RbIrSe2 (P-3m1)

This crystal was derived from NaIrSe2 (P-3m1; itself a constructed crystal) by replacing Na by Rb.

The geometry is from r2SCAN (VASP, 520 eV cutoff) under symmetry constraints. Single-point runs followed with the hybrid HSE06 (VASP). Values from PBEsol (VASP) follow a separate relaxation.

Computing times, on virtual CPUs of a shared AMD EPYC server
Method | k-points | One run
r2SCAN (VASP) | 9×9×5 | not given
PBEsol (VASP) | 9×9×5 | not given
rSCAN (GPAW) | 9×9×5 | 2.1 min on 4 CPUs
TASK (GPAW) | 9×9×5 | 2.3 min on 2 CPUs
DSH (VASP) | 5×5×3 | not given
HSE06 (VASP) | 5×5×3 | not given
One run is the wall time to compute the 4-atom cell from scratch, at fixed geometry with those k-points, plus any analysis of its bands, orbitals and charges, which differs between methods. One run of DSH (VASP) leaves out the run for its permittivity.

Spin-orbit coupling is left out of the properties listed below, though the crystal holds Ir. For the thermal conductivity, force constants were fitted to randomly displaced supercells, with k-meshes of their own, for the phonons' Boltzmann equation with three-phonon, four-phonon and isotope scattering. The crystal is perfect, ordered and at its 0 K volume, and conduction and scattering by electrons are left out. With r2SCAN or PBEsol, half of about 90 measured crystals came within a fifth and nine in ten within a factor of 2, not counting the softest and most anharmonic, for which no value is given. Where no program gave Born charges under r2SCAN, PBEsol's were used, which in eleven tests changed a value by up to 4%. A learned potential lacks long-range dipole forces, and is typically 10 to 25% from DFT.

The crystal is trigonal (P-3m1). Its primitive cell in extended XYZ format, in Å:
4
Lattice="3.8802 0 0 -1.9401 3.3603 0 0 0 7.5123" pbc="T T T"
Rb 0 0 0
Se 0 2.24 2.558
Se 1.94 1.12 4.954
Ir 0 0 3.756

At 0 K, r2SCAN finds no imaginary vibration at the zone centre.

Property | r2SCAN | HSE06 | PBEsol
Band gap (eV) | 1.28 | 2.01 | 0.92
Formation energy (eV/atom) | −0.743 | n/a | −0.609
Volume per atom (Å³) | 24.49 | n/a | 23.94
Mean lattice thermal conductivity at 300 K (W/(m K)) | 9.04 | n/a | n/a
Bulk modulus (GPa) | n/a | n/a | 63

In r2SCAN the gap is indirect; the valence edge is mainly Ir d and Se p; the conduction edge is mainly Ir d.